Computed properties of Mg2HgZn2Te5 (I-4m2)

This crystal was derived from Mg2HgZn2Se5 (I-4m2; itself a constructed crystal) by replacing Se by Te.

How was it computed?
VASP relaxed the cell in r2SCAN, with PBE PAW potentials (Mg, Zn, Te, Hg), a 450 eV cutoff, Gaussian smearing of 0.02 eV. That geometry also served for the hybrid HSE06 (VASP). A copy was also relaxed with PBEsol (VASP).

Computing times, on virtual CPUs of a shared Intel Xeon server
Method | k-points | One run
r2SCAN (VASP) | 6×6×6 | 4.9 min on 4 CPUs
PBEsol (VASP) | 6×6×6 | 3.4 min on 1 CPU
r2SCAN-L (VASP) | 6×6×6 | 6.2 min on 2 CPUs
r2SCAN+D4 (VASP) | 6×6×6 | 16 min on 2 CPUs
HSEsol (VASP) | 3×3×3 | 4.3 min on 8 CPUs
HSE06 (VASP) | 4×4×4 | 12 min on 16 CPUs
One run is the wall time to compute the 10-atom cell from scratch, at fixed geometry with those k-points, plus any analysis of its bands, orbitals and charges, which differs between methods. Semilocal runs correct the energies, forces and stresses of HSE06 (VASP) for a coarse k-mesh, and a single run's time leaves them out.

Spin-orbit coupling is left out of the properties listed below, though the crystal holds Hg and Te. The HSE06 k-mesh is coarse, which can put its gap about 0.05 eV off.

Where are the atoms?
data_Mg2HgZn2Te5
_symmetry_space_group_name_H-M 'I-4m2'
_symmetry_Int_Tables_number 119
_cell_length_a 4.475
_cell_length_b 4.475
_cell_length_c 31.874
_cell_angle_alpha 90
_cell_angle_beta 90
_cell_angle_gamma 90
loop_
_atom_site_label
_atom_site_fract_x
_atom_site_fract_y
_atom_site_fract_z
Mg1 0 0 0.1981
Zn1 0 0 0.4002
Te1 0 0.5 0.25
Te2 0 0.5 0.0542
Te3 0.5 0 0.1461
Hg1 0 0 0

Mg has 4 Te at 2.78 Å; Zn has 4 Te at 2.67 to 2.68 Å; Hg has 4 Te at 2.83 Å.

What is known of its stability?
At 0 K, the machine-learned potential PET-OMat-S+D3(BJ) finds no imaginary vibration in a supercell of 40 atoms.

What does the calculation predict?
Property | r2SCAN | HSE06 | PBEsol
Band gap (eV) | 1.42 | 1.80 | 0.95
Formation energy (eV/atom) | −0.674 | n/a | −0.503
Volume per atom (Å³) | 31.92 | n/a | 31.36
Harmonic-mean electron mass (m_e) | 0.134 | n/a | 0.094
Harmonic-mean hole mass (m_e) | 0.32 | n/a | 0.24

In r2SCAN the gap is direct; the valence edge is mainly Te p; the conduction edge is mainly Te s, Zn s and Hg s.